Relaxed structures: Zn(0001) on ZrO2(−111) (baddeleyite structure)

The metal film is strained to fit the substrate, and the learned potential PET-MAD placed it. DFT then relaxed the substrate's upper half and the film's two nearest planes, with the rest of the film rigid.

The strained film alone (60 Zn atoms), relaxed in r2SCAN+rVV10:
60
Lattice="-3.4999 6.5657 0 -10.0093 -6.5657 0 0 0 29.4273" pbc="T T F"
Zn -10.213 -4.564 16.514
Zn -1.748 -0.19 16.55
Zn -7.513 -4.564 16.594
Zn -11.385 -2.375 16.619
Zn -8.68 -2.38 16.62
Zn -5.977 -2.376 16.597
Zn -12.547 -0.191 16.604
Zn -9.843 -0.183 16.555
Zn -7.143 -0.188 16.64
Zn -4.447 -0.189 16.616
Zn -8.308 2.005 16.594
Zn -5.607 2.002 16.601
Zn -2.907 2.001 16.616
Zn -6.777 4.188 16.615
Zn -4.079 4.188 16.607
Zn -8.974 -5.298 18.976
Zn -10.135 -3.116 18.984
Zn -7.434 -3.113 18.99
Zn -11.298 -0.919 18.986
Zn -8.602 -0.921 18.981
Zn -5.894 -0.92 18.994
Zn -3.187 -0.917 18.991
Zn -9.769 1.264 18.979
Zn -7.062 1.27 18.993
Zn -4.355 1.271 18.993
Zn -1.65 1.27 18.987
Zn -8.23 3.456 18.996
Zn -5.525 3.458 18.995
Zn -2.823 3.457 18.992
Zn -3.992 5.647 18.989
Zn -10.241 -4.565 21.308
Zn -7.539 -4.565 21.308
Zn -11.407 -2.376 21.308
Zn -8.706 -2.376 21.308
Zn -6.004 -2.376 21.308
Zn -12.574 -0.188 21.308
Zn -9.872 -0.188 21.308
Zn -7.17 -0.188 21.308
Zn -4.468 -0.188 21.308
Zn -1.767 -0.188 21.308
Zn -8.337 2.001 21.308
Zn -5.635 2.001 21.308
Zn -2.933 2.001 21.308
Zn -6.802 4.189 21.308
Zn -4.1 4.189 21.308
Zn -8.951 -5.294 23.678
Zn -10.118 -3.106 23.678
Zn -7.416 -3.106 23.678
Zn -11.284 -0.917 23.678
Zn -8.583 -0.917 23.678
Zn -5.881 -0.917 23.678
Zn -3.179 -0.917 23.678
Zn -9.749 1.271 23.678
Zn -7.047 1.271 23.678
Zn -4.346 1.271 23.678
Zn -1.644 1.271 23.678
Zn -8.214 3.46 23.678
Zn -5.512 3.46 23.678
Zn -2.81 3.46 23.678
Zn -3.977 5.648 23.678

The substrate's slab alone (48 O and 24 Zr atoms), relaxed in r2SCAN+rVV10:
72
Lattice="-3.4999 6.5657 0 -10.0093 -6.5657 0 0 0 29.4273" pbc="T T F"
O -8.281 -4.994 5.5
O -5.027 1.572 5.5
O -8.807 2.448 5.938
O -2.052 2.448 5.938
O -6.785 -0.765 6.017
O -3.531 5.801 6.017
Zr -10.053 -5.068 6.373
O -9.896 -2.932 6.358
Zr -6.798 1.498 6.373
O -6.641 3.634 6.358
Zr -11.909 -2.158 6.643
Zr -5.154 -2.159 6.643
O -10.539 -0.566 6.698
O -3.784 -0.566 6.698
Zr -8.573 -1.451 6.913
Zr -10.41 1.501 6.938
Zr -3.656 1.501 6.938
Zr -5.319 5.115 6.913
O -7.114 -2.895 7.44
O -3.859 3.671 7.44
O -8.409 0.525 7.634
O -1.655 0.525 7.634
O -8.879 -5.116 7.989
O -5.624 1.45 7.989
O -11.662 -2.476 8.623
O -4.908 -2.476 8.623
O -8.859 -1.76 9.001
O -5.605 4.805 9.001
O -10.139 1.708 9.226
O -3.384 1.708 9.226
Zr -6.884 -2.649 9.546
Zr -3.63 3.917 9.546
O -6.667 -0.604 9.634
O -3.412 5.962 9.634
Zr -8.634 0.29 9.808
Zr -1.88 0.29 9.808
Zr -8.62 -5.611 9.969
Zr -5.365 0.954 9.969
O -10.59 -4.694 10.137
O -7.335 1.872 10.137
Zr -10.387 -2.643 10.245
Zr -7.132 3.922 10.245
O -10.591 -0.462 10.552
O -3.837 -0.462 10.552
O -8.396 -3.553 10.78
O -5.141 3.013 10.78
O -5.597 -2.826 11.163
O -2.342 3.739 11.163
O -8.368 -0.193 11.793
O -1.614 -0.193 11.793
O -12.335 0.722 12.14
O -5.58 0.722 12.14
O -10.141 -2.414 12.352
O -6.887 4.152 12.352
Zr -8.675 -3.862 12.861
Zr -10.333 -0.248 12.851
Zr -3.579 -0.248 12.851
Zr -5.42 2.703 12.861
Zr -5.343 -3.151 13.143
O -10.211 1.82 13.087
O -3.456 1.82 13.087
Zr -2.088 3.414 13.143
O -7.355 -2.38 13.422
Zr -7.192 -0.242 13.407
Zr -0.437 -0.242 13.407
O -4.1 4.186 13.422
O -10.461 -4.553 13.759
O -7.206 2.013 13.759
O -11.944 -1.191 13.851
O -5.189 -1.191 13.851
O -8.964 -0.316 14.285
O -2.21 -0.316 14.285

The strained film alone (60 Zn atoms), relaxed in r2SCAN+rVV10:
60
Lattice="-3.4999 6.5657 0 -10.0093 -6.5657 0 0 0 29.4273" pbc="T T F"
Zn -10.18 -4.958 16.536
Zn -11.347 -2.769 16.536
Zn -8.645 -2.769 16.536
Zn -5.943 -2.769 16.536
Zn -12.514 -0.581 16.536
Zn -9.812 -0.581 16.536
Zn -7.11 -0.581 16.536
Zn -4.408 -0.581 16.536
Zn -1.706 -0.581 16.536
Zn -10.978 1.608 16.536
Zn -8.277 1.608 16.536
Zn -5.575 1.608 16.536
Zn -2.873 1.608 16.536
Zn -6.741 3.796 16.536
Zn -4.04 3.796 16.536
Zn -8.927 -5.684 18.928
Zn -10.094 -3.495 18.928
Zn -7.392 -3.495 18.928
Zn -11.261 -1.307 18.928
Zn -8.559 -1.307 18.928
Zn -5.857 -1.307 18.928
Zn -3.155 -1.307 18.928
Zn -9.725 0.882 18.928
Zn -7.023 0.882 18.928
Zn -4.322 0.882 18.928
Zn -1.62 0.882 18.928
Zn -8.19 3.07 18.928
Zn -5.488 3.07 18.928
Zn -2.786 3.07 18.928
Zn -3.953 5.259 18.928
Zn -10.195 -4.946 21.248
Zn -11.362 -2.758 21.248
Zn -8.66 -2.758 21.248
Zn -5.958 -2.758 21.248
Zn -12.528 -0.569 21.248
Zn -9.827 -0.569 21.248
Zn -7.125 -0.569 21.248
Zn -4.423 -0.569 21.248
Zn -1.721 -0.569 21.248
Zn -10.993 1.62 21.248
Zn -8.291 1.62 21.248
Zn -5.59 1.62 21.248
Zn -2.888 1.62 21.248
Zn -6.756 3.808 21.248
Zn -4.054 3.808 21.248
Zn -8.906 -5.676 23.618
Zn -10.072 -3.487 23.618
Zn -7.37 -3.487 23.618
Zn -11.239 -1.299 23.618
Zn -8.537 -1.299 23.618
Zn -5.835 -1.299 23.618
Zn -3.134 -1.299 23.618
Zn -9.704 0.89 23.618
Zn -7.002 0.89 23.618
Zn -4.3 0.89 23.618
Zn -1.598 0.89 23.618
Zn -8.169 3.079 23.618
Zn -5.467 3.079 23.618
Zn -2.765 3.079 23.618
Zn -3.932 5.267 23.618
